Relaxed point defects in HgZn4Te5 (R3m)

Each is one defect in a periodic cell, named by the atoms that it adds and removes. Nearby atoms may have rearranged, and its site needn't be the most stable one. Unless it was free, the lattice is the bulk crystal's, which may come from another functional.

One Te vacancy (Hg7Te34Zn28, charge +2), relaxed in r2SCAN+rVV10:
69
Lattice="-8.7095 -7.5427 0 2.1774 -11.314 0 0 -2.5142 17.8733" pbc="T T T"
Hg -2.122 -3.744 0.067
Te -4.541 -12.637 1.188
Te -0.031 -12.493 1.194
Te -2.117 -8.946 1.18
Te -6.496 -8.62 1.191
Te -4.351 -5.068 1.189
Te 0.11 -5.04 1.183
Zn -4.313 -12.561 3.821
Zn 0.043 -12.586 3.83
Zn -6.566 -8.834 3.828
Zn -2.208 -8.758 3.816
Zn -0.044 -5.054 3.818
Zn -4.374 -4.976 3.826
Zn -6.541 -16.335 4.38
Te -2.157 -13.806 4.643
Te -4.358 -10.055 4.624
Te -2.207 -6.278 4.634
Te 0.007 -2.551 4.649
Te -6.525 -13.784 4.657
Te -0.042 -10.072 4.653
Te -6.504 -6.315 4.65
Zn -4.344 -17.61 7.318
Zn -6.528 -13.812 7.322
Zn -2.176 -13.827 7.293
Zn -4.359 -10.055 7.274
Zn -0.013 -10.059 7.32
Zn -2.172 -6.286 7.282
Zn -0.003 -2.519 7.299
Te -6.53 -18.864 8.12
Te -4.345 -15.094 8.111
Te -6.526 -11.308 8.117
Te -2.183 -11.321 8.113
Te -4.338 -7.554 8.105
Te 0.009 -7.545 8.107
Te -2.175 -3.781 8.104
Zn -4.347 -15.085 10.742
Zn -6.539 -11.314 10.743
Zn -2.18 -11.318 10.742
Zn -4.343 -7.535 10.733
Zn -0.001 -7.54 10.735
Zn -2.178 -3.768 10.731
Zn -6.533 -18.857 10.753
Te -6.527 -16.341 11.574
Te -2.162 -16.349 11.568
Te -4.352 -12.577 11.574
Te -0.001 -12.577 11.577
Te -6.516 -8.802 11.569
Te -2.17 -8.802 11.57
Te -0.002 -5.037 11.562
Zn -2.139 -16.36 14.181
Zn -6.537 -16.29 14.195
Zn -4.348 -12.571 14.187
Zn -0.054 -12.593 14.195
Zn -6.486 -8.828 14.183
Zn -2.175 -8.767 14.181
Zn -0.023 -5.056 14.173
Te -4.36 -17.615 14.976
Te -6.528 -13.805 15.044
Te -4.319 -10.068 15.044
Te 0.016 -10.068 14.999
Te 0.003 -2.509 14.966
Te -2.195 -13.863 15.054
Te -2.163 -6.293 15.12
Hg -0.024 -2.898 17.648
Hg -3.994 -17.434 17.658
Hg -0.37 -9.866 17.689
Hg -2.342 -13.994 17.814
Hg -6.56 -13.613 17.794
Hg -4.204 -10.082 17.797

One Te vacancy (Hg7Te34Zn28, charge -2), relaxed in r2SCAN+rVV10:
69
Lattice="-8.7095 -7.5427 0 2.1774 -11.314 0 0 -2.5142 17.8733" pbc="T T T"
Hg -6.254 -18.004 -0.001
Hg -4.96 -15.614 0.071
Hg -2.199 -11.514 0.148
Hg -6.643 -11.319 0.092
Hg -4.179 -7.468 0.135
Hg -1.988 -3.642 0.076
Te -4.473 -12.886 1.008
Te 0.354 -12.318 1.042
Te -1.95 -8.862 1.017
Te -6.555 -8.718 1.029
Te -0.001 -5.378 1.029
Te -4.391 -4.827 1.018
Hg 1.014 -8.24 1.561
Zn -4.404 -12.6 3.623
Zn 0.012 -12.529 3.646
Zn -6.566 -8.778 3.637
Zn -2.227 -8.823 3.607
Zn -4.365 -5 3.615
Zn -0.039 -5.008 3.606
Zn -6.677 -16.279 3.855
Te -4.417 -17.55 4.487
Te -2.179 -13.801 4.53
Te -4.398 -10.074 4.515
Te -2.211 -6.297 4.536
Te -0.011 -2.517 4.554
Te -6.57 -13.758 4.661
Te -0.095 -10.085 4.689
Zn -4.398 -17.572 7.146
Zn -2.208 -13.808 7.173
Zn -4.383 -10.052 7.159
Zn -2.211 -6.279 7.165
Zn -0.025 -2.517 7.187
Zn -6.549 -13.796 7.273
Zn -0.054 -10.071 7.297
Te -4.388 -7.535 8.035
Te -6.541 -18.86 8.076
Te -4.364 -15.083 8.083
Te -6.548 -11.286 8.101
Te -2.239 -11.323 8.111
Te -0.032 -7.533 8.087
Te -2.204 -3.767 8.054
Zn -6.541 -18.848 10.733
Zn -4.372 -15.084 10.741
Zn -6.545 -11.302 10.746
Zn -4.358 -7.532 10.702
Zn -0.028 -7.525 10.733
Zn -2.183 -3.757 10.713
Zn -2.228 -11.309 10.755
Te -6.557 -16.336 11.575
Te -2.173 -16.339 11.568
Te -4.381 -12.583 11.633
Te -0.025 -12.56 11.576
Te -6.524 -8.79 11.571
Te -2.191 -8.795 11.609
Te -0.008 -5.019 11.594
Zn -6.55 -8.757 14.24
Zn -6.616 -16.406 14.256
Zn -2.18 -16.326 14.251
Zn -4.354 -12.572 14.323
Zn 0.003 -12.46 14.262
Zn -2.1 -8.865 14.308
Zn -0.017 -5.016 14.274
Te -0.01 -2.501 15.05
Te -4.355 -17.567 15.053
Te -6.548 -13.85 15.094
Te -2.148 -13.832 15.121
Te -4.357 -10.043 15.116
Te -2.178 -6.299 15.095
Te 0.013 -10.064 15.311

One Te vacancy (Hg7Te34Zn28, charge -1, atomic moments summing to 0.6 μB), relaxed in r2SCAN+rVV10:
69
Lattice="-8.7095 -7.5427 0 2.1774 -11.314 0 0 -2.5142 17.8733" pbc="T T T"
Hg -6.283 -18.079 0.048
Hg -2.001 -3.686 0.015
Hg -4.913 -15.582 0.076
Hg -2.184 -11.531 0.115
Hg -6.648 -11.302 0.055
Hg -4.127 -7.478 0.099
Te -4.471 -12.838 1.02
Te 0.339 -12.39 1.05
Te -6.529 -8.694 1.039
Te -4.407 -4.855 1.03
Te -1.919 -8.889 1.056
Te 0.016 -5.364 1.056
Hg 1.049 -8.221 1.319
Zn -4.382 -12.58 3.637
Zn -2.265 -8.808 3.633
Zn -4.373 -5.001 3.639
Zn -0.056 -4.993 3.635
Zn 0.004 -12.542 3.658
Zn -6.581 -8.773 3.653
Zn -6.675 -16.275 3.831
Te -4.423 -17.549 4.487
Te -2.182 -13.802 4.537
Te -4.416 -10.066 4.531
Te -2.221 -6.292 4.545
Te -6.572 -13.767 4.608
Te -0.091 -10.065 4.625
Te -0.02 -2.512 4.567
Zn -4.404 -17.57 7.161
Zn -2.207 -13.808 7.182
Zn -4.385 -10.05 7.179
Zn -2.219 -6.271 7.182
Zn -0.027 -2.518 7.206
Zn -6.552 -13.823 7.25
Zn -0.034 -10.051 7.265
Te -4.393 -7.535 8.045
Te -6.547 -18.856 8.078
Te -4.364 -15.082 8.083
Te -6.55 -11.307 8.087
Te -2.217 -11.313 8.091
Te -0.036 -7.528 8.083
Te -2.208 -3.765 8.075
Zn -6.547 -18.847 10.738
Zn -4.377 -15.079 10.744
Zn -6.549 -11.307 10.739
Zn -2.214 -11.304 10.743
Zn -4.358 -7.53 10.712
Zn -0.024 -7.527 10.738
Zn -2.198 -3.76 10.737
Te -6.556 -16.338 11.59
Te -2.192 -16.345 11.601
Te -4.374 -12.574 11.62
Te -0.024 -12.56 11.596
Te -6.527 -8.793 11.575
Te -2.186 -8.796 11.611
Te -0.012 -5.016 11.604
Zn -6.531 -8.761 14.233
Zn -6.64 -16.398 14.263
Zn -2.191 -16.334 14.283
Zn -4.352 -12.574 14.302
Zn -0.007 -12.451 14.275
Zn -2.092 -8.875 14.298
Zn -0.007 -4.989 14.284
Te -4.389 -17.584 15.099
Te -6.549 -13.84 15.085
Te -2.154 -13.835 15.121
Te -4.346 -10.049 15.109
Te -2.168 -6.304 15.073
Te -0.001 -2.463 15.09
Te 0.01 -10.063 15.342

One Te vacancy (Hg7Te34Zn28, charge -3, atomic moments summing to 0.6 μB), loosely relaxed in r2SCAN+rVV10:
69
Lattice="-8.7095 -7.5427 0 2.1774 -11.314 0 0 -2.5142 17.8733" pbc="T T T"
Hg -1.987 -3.685 0.126
Hg -4.924 -15.706 0.243
Hg -2.166 -11.389 0.248
Hg -4.379 -7.653 0.215
Hg -6.566 -11.276 0.263
Te -4.384 -12.866 1.012
Te -1.946 -8.72 1.001
Te -6.848 -8.63 0.998
Te 0.048 -5.416 1.015
Te -4.344 -4.932 1.031
Te 0.332 -12.369 1.06
Hg 1.049 -8.267 1.569
Zn -4.368 -12.569 3.609
Zn -6.586 -8.771 3.583
Zn -2.201 -8.801 3.586
Zn -4.339 -5.005 3.619
Zn 0.003 -5.026 3.589
Zn 0.009 -12.532 3.655
Zn -6.616 -16.256 3.826
Te -4.386 -17.557 4.507
Te -2.172 -13.806 4.546
Te -4.392 -10.037 4.484
Te -2.175 -6.286 4.549
Te -0.007 -2.529 4.555
Te -6.525 -13.74 4.667
Te -0.066 -10.069 4.67
Zn -4.379 -17.571 7.147
Zn -4.379 -10.028 7.126
Zn -2.205 -13.809 7.175
Zn -2.181 -6.275 7.166
Zn -0.014 -2.517 7.18
Zn -6.541 -13.777 7.266
Zn -0.055 -10.072 7.267
Te -4.364 -7.525 8.041
Te -6.538 -18.854 8.067
Te -4.362 -15.08 8.087
Te -6.532 -11.269 8.101
Te -2.244 -11.314 8.098
Te -0.011 -7.54 8.085
Te -2.193 -3.763 8.059
Zn -6.538 -18.846 10.724
Zn -4.367 -15.087 10.743
Zn -6.544 -11.302 10.747
Zn -2.235 -11.307 10.743
Zn -0.015 -7.55 10.727
Zn -4.345 -7.529 10.703
Zn -2.182 -3.764 10.716
Te -0.029 -12.558 11.545
Te -6.543 -16.343 11.595
Te -2.168 -16.338 11.58
Te -4.382 -12.585 11.635
Te -6.513 -8.786 11.556
Te -2.187 -8.801 11.611
Te -0.004 -5.044 11.572
Zn -0.016 -12.486 14.232
Zn -6.518 -8.75 14.229
Zn -6.589 -16.401 14.299
Zn -2.191 -16.334 14.281
Zn -4.361 -12.585 14.333
Zn -2.112 -8.874 14.324
Zn 0.007 -5.095 14.255
Te 0.002 -2.546 14.882
Te -4.344 -17.585 15.099
Te -2.145 -13.832 15.14
Te -4.365 -10.06 15.131
Te -2.176 -6.314 15.11
Te -6.533 -13.863 15.157
Te 0.013 -10.086 15.28
Hg -6.712 -20.288 17.568

One Hg vacancy (Hg6Te35Zn28, charge -2), loosely relaxed in r2SCAN+rVV10:
69
Lattice="-8.7095 -7.5427 0 2.1774 -11.314 0 0 -2.5142 17.8733" pbc="T T T"
Hg -4.544 -15.166 0.107
Hg -2.028 -11.484 0.116
Hg -6.545 -11.092 0.113
Hg -4.503 -7.629 0.097
Hg 0.141 -7.645 0.117
Hg -2.167 -3.554 0.098
Te -6.532 -16.767 1.049
Te 0.395 -12.344 1.038
Te -6.882 -8.567 1.049
Te -4.388 -12.574 1.105
Te -2.219 -8.843 1.105
Te 0.001 -5.064 1.117
Te -4.321 -4.993 1.097
Zn -6.526 -16.324 3.604
Zn -0.005 -12.569 3.598
Zn -6.524 -8.807 3.608
Zn -4.364 -12.571 3.718
Zn -2.162 -8.799 3.716
Zn -4.371 -5.025 3.705
Zn 0.007 -5.018 3.724
Te -4.355 -17.607 4.587
Te -6.529 -13.845 4.585
Te -2.162 -13.818 4.565
Te -4.361 -10.052 4.571
Te 0.019 -10.06 4.589
Te -2.176 -6.284 4.602
Te 0.004 -2.509 4.588
Zn -4.357 -17.6 7.209
Zn -6.532 -13.838 7.215
Zn -2.167 -13.82 7.198
Zn -4.371 -10.052 7.204
Zn -0.003 -10.052 7.213
Zn -2.177 -6.289 7.227
Zn -0.003 -2.515 7.209
Te -6.529 -18.86 8.101
Te -4.338 -15.088 8.092
Te -6.533 -11.326 8.093
Te -2.181 -11.314 8.094
Te -4.354 -7.549 8.108
Te 0.007 -7.549 8.106
Te -2.175 -3.777 8.097
Zn -6.538 -18.86 10.749
Zn -4.358 -15.083 10.743
Zn -6.546 -11.309 10.743
Zn -2.176 -11.324 10.747
Zn -2.178 -3.77 10.744
Zn -4.358 -7.543 10.76
Zn -0.01 -7.537 10.756
Te -6.531 -16.343 11.613
Te -2.176 -16.346 11.616
Te -4.358 -12.576 11.616
Te 0.003 -12.58 11.62
Te -6.533 -8.804 11.617
Te -2.175 -8.811 11.625
Te 0.001 -5.03 11.616
Zn -6.531 -16.34 14.297
Zn -2.175 -16.338 14.297
Zn -4.354 -12.579 14.298
Zn 0.098 -12.629 14.302
Zn -6.634 -8.859 14.298
Zn -2.175 -8.796 14.307
Zn 0.005 -4.895 14.296
Te -4.349 -17.623 15.116
Te -6.545 -13.822 15.12
Te -2.155 -13.829 15.123
Te -4.365 -10.058 15.111
Te 0.005 -10.078 15.119
Te -2.146 -6.273 15.115
Te 0.004 -2.512 15.342

One Hg vacancy (Hg6Te35Zn28, charge -1, atomic moments summing to 0.7 μB), relaxed in r2SCAN+rVV10:
69
Lattice="-8.7095 -7.5427 0 2.1774 -11.314 0 0 -2.5142 17.8733" pbc="T T T"
Hg -2.134 -3.582 0.037
Hg -4.492 -15.184 0.05
Hg -2.024 -11.488 0.085
Hg -6.537 -11.096 0.071
Hg 0.076 -7.665 0.064
Hg -4.514 -7.621 0.066
Te -6.559 -16.743 1.063
Te -4.391 -12.587 1.102
Te 0.401 -12.32 1.052
Te -2.251 -8.847 1.113
Te -6.891 -8.553 1.064
Te 0.018 -5.067 1.122
Te -4.302 -4.98 1.112
Zn 0.013 -12.542 3.635
Zn -6.521 -8.798 3.633
Zn -6.53 -16.36 3.655
Zn -4.363 -12.573 3.735
Zn -2.172 -8.795 3.737
Zn -4.371 -5.017 3.737
Zn 0.006 -5.022 3.749
Te -4.347 -17.61 4.603
Te -6.527 -13.863 4.574
Te -2.151 -13.807 4.56
Te -4.363 -10.057 4.576
Te 0.007 -10.053 4.61
Te -2.178 -6.284 4.606
Te 0.01 -2.51 4.592
Zn -4.356 -17.599 7.238
Zn -6.533 -13.84 7.219
Zn -2.163 -13.81 7.206
Zn -4.37 -10.053 7.221
Zn 0.001 -10.045 7.243
Zn -2.179 -6.285 7.241
Zn -0.003 -2.519 7.227
Te -6.529 -18.863 8.104
Te -4.336 -15.083 8.089
Te -6.532 -11.33 8.09
Te -2.177 -11.311 8.097
Te -4.352 -7.55 8.109
Te 0.006 -7.541 8.112
Te -2.178 -3.775 8.098
Zn -4.358 -15.083 10.741
Zn -6.545 -11.312 10.74
Zn -2.177 -11.325 10.75
Zn -2.179 -3.769 10.744
Zn -6.538 -18.861 10.751
Zn -4.358 -7.544 10.763
Zn -0.013 -7.538 10.763
Te -6.532 -16.343 11.615
Te -2.178 -16.347 11.615
Te -4.358 -12.577 11.617
Te 0.003 -12.579 11.62
Te -6.534 -8.807 11.612
Te -2.177 -8.813 11.629
Te 0.001 -5.029 11.613
Zn -6.533 -16.338 14.286
Zn -2.181 -16.335 14.283
Zn -4.351 -12.576 14.286
Zn 0.109 -12.637 14.289
Zn -6.643 -8.866 14.278
Zn -2.179 -8.803 14.298
Zn 0.011 -4.89 14.278
Te -4.357 -17.627 15.099
Te -6.545 -13.818 15.109
Te -2.153 -13.828 15.116
Te -4.372 -10.054 15.106
Te 0.004 -10.08 15.107
Te -2.148 -6.268 15.09
Te 0.007 -2.514 15.346

One Zn vacancy (Hg7Te35Zn27, charge -2), relaxed in r2SCAN+rVV10:
69
Lattice="-8.7095 -7.5427 0 2.1774 -11.314 0 0 -2.5142 17.8733" pbc="T T T"
Te -6.537 -16.28 1.134
Te -4.412 -12.601 1.137
Te 0.003 -12.572 1.131
Te 0.06 -5.057 1.13
Te -4.362 -5.006 1.148
Te -6.55 -8.809 1.153
Te -2.167 -8.8 1.15
Zn -6.536 -16.337 3.736
Zn -4.359 -12.569 3.74
Zn 0.006 -12.555 3.743
Zn 0.006 -5.03 3.733
Zn -6.533 -8.792 3.762
Zn -2.184 -8.793 3.758
Zn -4.367 -5.023 3.757
Te -4.359 -17.599 4.625
Te -6.528 -13.83 4.63
Te -2.168 -13.823 4.62
Te -4.353 -10.06 4.631
Te 0.003 -10.052 4.625
Te -2.174 -6.28 4.622
Te 0.003 -2.518 4.625
Zn -4.367 -17.592 7.263
Zn -6.535 -13.827 7.263
Zn -2.188 -13.831 7.258
Zn -4.359 -10.051 7.269
Zn 0.002 -10.048 7.265
Zn -2.171 -6.284 7.26
Zn 0 -2.511 7.266
Te -6.532 -18.859 8.13
Te -4.354 -15.089 8.128
Te -6.529 -11.316 8.133
Te -2.172 -11.32 8.121
Te -4.353 -7.539 8.124
Te 0.006 -7.544 8.128
Te -2.176 -3.774 8.126
Zn -6.544 -18.75 10.794
Zn -4.445 -15.122 10.788
Zn -6.543 -11.305 10.797
Zn -2.173 -11.308 10.782
Zn 0.087 -7.59 10.793
Zn -4.35 -7.54 10.789
Zn -2.179 -3.774 10.788
Te -2.185 -16.34 11.612
Te -4.35 -12.574 11.612
Te 0.009 -12.574 11.615
Te -6.54 -8.788 11.615
Te -2.161 -8.796 11.615
Te 0.002 -5.044 11.615
Te -6.526 -16.342 11.757
Zn -2.207 -16.418 14.297
Zn -4.454 -12.595 14.295
Zn -0.068 -12.484 14.299
Zn -2.111 -8.857 14.297
Zn -6.518 -8.702 14.298
Zn 0.111 -5.013 14.298
Te -4.472 -17.51 14.969
Te -6.531 -13.995 14.969
Te 0.144 -9.982 14.965
Te -2.198 -13.853 15.066
Te -4.357 -10.059 15.071
Te -2.129 -6.292 15.06
Te -0.012 -2.483 15.061
Hg -4.331 -17.617 17.681
Hg -6.533 -13.77 17.676
Hg -0.049 -10.068 17.676
Hg -6.532 -21.306 17.837
Hg -2.13 -6.314 17.838
Hg -2.235 -13.846 17.853
Hg -4.367 -10.047 17.853

One interstitial Te atom (Hg7Te36Zn28, charge -2), loosely relaxed in r2SCAN+rVV10:
71
Lattice="-8.7095 -7.5427 0 2.1774 -11.314 0 0 -2.5142 17.8733" pbc="T T T"
Hg -4.354 -15.067 0.081
Hg -6.579 -11.305 0.088
Hg 0.016 -7.589 0.095
Te -0.002 -12.571 1
Te -6.492 -16.429 1.198
Te -4.337 -12.522 1.189
Te -2.207 -8.871 1.165
Te -6.545 -8.757 1.172
Te -4.312 -5.039 1.162
Te -0.093 -5.036 1.16
Zn -0.009 -12.571 3.614
Zn -6.535 -16.348 3.799
Zn -4.367 -12.555 3.789
Zn -6.523 -8.805 3.77
Zn -2.187 -8.794 3.764
Zn -4.373 -5.025 3.758
Zn -0.017 -5.039 3.757
Te -6.542 -13.826 4.635
Te -2.17 -13.822 4.598
Te -0.01 -10.085 4.613
Te -2.188 -6.29 4.637
Te -0.014 -2.511 4.588
Te -4.344 -17.608 4.655
Te -4.353 -10.053 4.68
Zn -2.176 -13.84 7.227
Zn -0.021 -10.085 7.249
Zn -0.009 -2.494 7.217
Zn -4.333 -17.601 7.276
Zn -6.547 -13.819 7.267
Zn -4.364 -10.051 7.312
Zn -2.166 -6.284 7.257
Te -6.52 -18.85 8.103
Te -4.356 -15.082 8.1
Te -2.185 -11.354 8.142
Te -6.565 -11.301 8.132
Te 0.002 -7.572 8.112
Te -2.166 -3.77 8.091
Te -4.323 -7.534 8.153
Zn -6.506 -18.832 10.747
Zn -4.388 -15.062 10.745
Zn -2.179 -3.766 10.74
Zn -2.209 -11.357 10.803
Zn -6.598 -11.248 10.797
Zn -0.013 -7.557 10.766
Zn -4.306 -7.52 10.806
Te -6.533 -16.338 11.629
Te -2.192 -16.288 11.591
Te -4.462 -12.56 11.603
Te 0.049 -12.576 11.59
Te -2.145 -8.877 11.631
Te -6.485 -8.713 11.629
Te -0.037 -5.057 11.61
Zn -2.257 -15.714 14.182
Zn 0.664 -12.765 14.162
Zn -5.084 -12.465 14.239
Zn -0.511 -5.427 14.213
Zn -6.535 -16.337 14.301
Zn -1.945 -9.503 14.294
Zn -6.05 -8.207 14.293
Te -2.782 -13.261 14.946
Te -4.373 -10.092 15.002
Te -7.865 -9.827 14.963
Te -2.413 -7.097 14.957
Te 0.021 -15.033 15.124
Te -4.198 -17.158 15.174
Te -6.967 -13.899 15.167
Te 0.292 -10.4 15.168
Hg -2.244 -13.837 17.565
Hg -8.672 -10.047 17.572
Hg -2.202 -6.309 17.563
Hg -4.342 -10.06 17.787

One interstitial Te atom (Hg7Te36Zn28, charge -1, atomic moments summing to 0.6 μB), loosely relaxed in r2SCAN+rVV10:
71
Lattice="-8.7095 -7.5427 0 2.1774 -11.314 0 0 -2.5142 17.8733" pbc="T T T"
Hg -6.577 -11.266 0.022
Hg -4.355 -15.075 0.084
Hg 0.026 -7.598 0.061
Te -0.023 -12.585 1.002
Te -6.496 -16.438 1.186
Te -4.411 -12.556 1.216
Te -6.537 -8.76 1.167
Te -2.196 -8.824 1.184
Te -0.001 -5.069 1.188
Te -4.332 -5.04 1.186
Zn 0.008 -12.555 3.623
Zn -6.532 -16.35 3.797
Zn -4.36 -12.554 3.821
Zn -6.517 -8.811 3.775
Zn -2.17 -8.784 3.788
Zn -4.376 -5.028 3.786
Zn 0.004 -5.035 3.79
Te -4.348 -17.616 4.648
Te -6.532 -13.834 4.641
Te -2.153 -13.816 4.586
Te 0.001 -10.079 4.613
Te -2.179 -6.28 4.639
Te -0.01 -2.505 4.582
Te -4.342 -10.045 4.673
Zn -2.163 -13.825 7.216
Zn -0.013 -10.069 7.249
Zn -0.018 -2.486 7.212
Zn -4.337 -17.599 7.271
Zn -6.546 -13.823 7.263
Zn -4.36 -10.047 7.307
Zn -2.169 -6.281 7.259
Te -6.522 -18.845 8.097
Te -4.35 -15.073 8.077
Te -6.567 -11.298 8.097
Te -2.177 -11.341 8.132
Te 0.002 -7.559 8.109
Te -4.327 -7.532 8.149
Te -2.169 -3.767 8.088
Zn -6.529 -18.83 10.729
Zn -4.398 -15.06 10.705
Zn -6.61 -11.271 10.739
Zn -0.01 -7.542 10.749
Zn -2.191 -3.765 10.73
Zn -2.199 -11.342 10.78
Zn -4.329 -7.524 10.796
Te -6.536 -16.335 11.608
Te -2.219 -16.286 11.568
Te -4.452 -12.55 11.575
Te 0.038 -12.579 11.581
Te -2.144 -8.856 11.615
Te -6.51 -8.743 11.592
Te -0.041 -5.041 11.606
Zn -2.499 -15.707 14.119
Zn 0.626 -12.806 14.139
Zn -5.009 -12.401 14.164
Zn -1.855 -9.377 14.229
Zn -6.118 -8.377 14.212
Zn -6.513 -16.392 14.264
Zn -0.349 -5.196 14.25
Te -7.954 -10.003 14.992
Te -4.268 -10.014 15.026
Te -0.227 -15.059 15.065
Te -6.856 -13.919 15.114
Te -2.753 -13.248 15.089
Te 0.296 -10.422 15.149
Te -2.262 -6.996 15.072
Te -4.229 -17.321 15.159
Hg 0.005 -2.532 17.646
Hg -2.145 -6.372 17.744
Hg -2.314 -13.834 17.756
Hg -4.347 -10.049 17.82

One interstitial Hg atom (Hg8Te35Zn28, charge +2), loosely relaxed in r2SCAN+rVV10:
71
Lattice="-8.7095 -7.5427 0 2.1774 -11.314 0 0 -2.5142 17.8733" pbc="T T T"
Hg -4.388 -14.892 -0.001
Te -6.8 -16.157 1.142
Te -6.514 -9.018 1.125
Te -4.146 -4.93 1.136
Te -4.349 -12.46 1.246
Te -2.091 -8.881 1.25
Te -0.096 -5.013 1.223
Te -0.066 -12.567 1.271
Hg -6.59 -6.247 1.543
Zn -6.579 -16.319 3.82
Zn -6.515 -8.837 3.811
Zn -4.304 -5.006 3.818
Zn 0.009 -12.586 3.929
Zn -4.364 -12.547 3.899
Zn -2.148 -8.8 3.9
Zn 0.008 -5.031 3.9
Te -4.344 -17.599 4.678
Te -6.522 -13.828 4.67
Te -2.184 -13.831 4.667
Te 0.018 -10.075 4.691
Te -4.332 -10.043 4.682
Te -2.16 -6.296 4.679
Te 0.024 -2.522 4.673
Zn -6.536 -13.829 7.313
Zn -2.167 -13.84 7.307
Zn -4.347 -10.054 7.32
Zn 0.001 -10.056 7.33
Zn -2.168 -6.295 7.319
Zn 0.004 -2.536 7.316
Zn -4.374 -17.599 7.383
Te -6.535 -18.884 8.129
Te -4.348 -15.084 8.119
Te -6.515 -11.32 8.126
Te -2.167 -11.333 8.122
Te 0.013 -7.552 8.133
Te -4.353 -7.545 8.119
Te -2.171 -3.789 8.125
Zn -4.358 -15.083 10.744
Zn -2.17 -11.33 10.743
Zn -4.377 -7.537 10.743
Zn -2.177 -3.775 10.747
Zn -6.523 -18.881 10.754
Zn -6.518 -11.308 10.751
Zn -0.002 -7.549 10.761
Te -2.192 -8.81 11.55
Te -6.52 -16.366 11.564
Te -2.18 -16.348 11.58
Te -4.344 -12.579 11.597
Te 0.012 -12.587 11.59
Te -6.522 -8.81 11.62
Te 0.017 -5.029 11.566
Zn -6.486 -16.346 14.171
Zn -2.223 -16.346 14.196
Zn -4.338 -12.556 14.216
Zn 0.022 -12.615 14.205
Zn -6.51 -8.808 14.24
Zn -2.201 -8.844 14.151
Zn -0.001 -5.012 14.173
Te 0.013 -10.068 14.944
Te -2.178 -6.305 14.941
Te -6.527 -13.843 15.001
Te -2.166 -13.843 15.035
Te -4.351 -17.623 15.111
Te -4.338 -10.069 15.099
Te 0.03 -2.527 15.09
Hg -0.405 -9.822 17.603
Hg -1.919 -6.004 17.613
Hg -6.602 -14.233 17.694
Hg -2.176 -13.832 17.765
Hg 2.006 -13.844 17.848
Hg -4.185 -10.159 17.861

One interstitial Hg atom (Hg8Te35Zn28, charge +1, atomic moments summing to 0.6 μB), relaxed in r2SCAN+rVV10:
71
Lattice="-8.7095 -7.5427 0 2.1774 -11.314 0 0 -2.5142 17.8733" pbc="T T T"
Hg -4.376 -15.054 0.004
Te -6.832 -16.151 1.071
Te -6.578 -9.039 1.11
Te -4.109 -4.935 1.074
Te -4.281 -12.579 1.227
Te -0.036 -12.525 1.25
Te -2.209 -8.829 1.208
Te -0.032 -4.955 1.19
Hg -6.589 -6.237 1.857
Zn -6.537 -16.339 3.766
Zn -6.524 -8.815 3.811
Zn -2.151 -8.805 3.838
Zn -4.325 -5.037 3.771
Zn 0.007 -5.043 3.835
Zn -4.358 -12.56 3.857
Zn -0.001 -12.584 3.885
Te -6.52 -13.844 4.64
Te -2.182 -13.852 4.651
Te -4.334 -10.051 4.658
Te 0.027 -10.066 4.658
Te -2.163 -6.302 4.651
Te 0.012 -2.529 4.656
Te -4.337 -17.607 4.827
Zn -6.537 -13.828 7.276
Zn -2.16 -13.847 7.284
Zn -4.346 -10.052 7.292
Zn -0.004 -10.054 7.298
Zn -2.173 -6.29 7.287
Zn 0.001 -2.533 7.291
Zn -4.37 -17.601 7.481
Te -4.349 -15.063 8.14
Te -6.516 -11.318 8.111
Te -2.169 -11.334 8.11
Te -4.334 -7.554 8.146
Te 0.012 -7.548 8.114
Te -2.168 -3.792 8.124
Te -6.557 -18.891 8.151
Zn -6.52 -11.314 10.738
Zn -2.174 -11.331 10.735
Zn 0.008 -7.549 10.743
Zn -2.177 -3.779 10.75
Zn -6.546 -18.885 10.773
Zn -4.353 -15.078 10.761
Zn -4.35 -7.542 10.768
Te -6.52 -16.364 11.572
Te -2.177 -16.347 11.592
Te -4.345 -12.575 11.598
Te -0.007 -12.593 11.601
Te -6.524 -8.81 11.597
Te -2.169 -8.815 11.562
Te 0.021 -5.033 11.563
Zn -6.501 -16.35 14.188
Zn -2.211 -16.339 14.216
Zn -4.339 -12.554 14.219
Zn 0.011 -12.598 14.224
Zn -6.53 -8.811 14.223
Zn -2.193 -8.821 14.173
Zn 0.015 -5.005 14.179
Te -6.521 -13.844 14.998
Te -0.001 -10.055 14.975
Te -2.162 -6.284 14.955
Te -4.351 -17.625 15.09
Te -2.17 -13.838 15.055
Te -4.349 -10.059 15.074
Te 0.016 -2.524 15.081
Hg -6.475 -14.163 17.722
Hg -0.38 -9.826 17.675
Hg -1.962 -6.021 17.656
Hg -2.169 -13.806 17.808
Hg 2.085 -13.795 17.863
Hg -4.365 -10.119 17.857
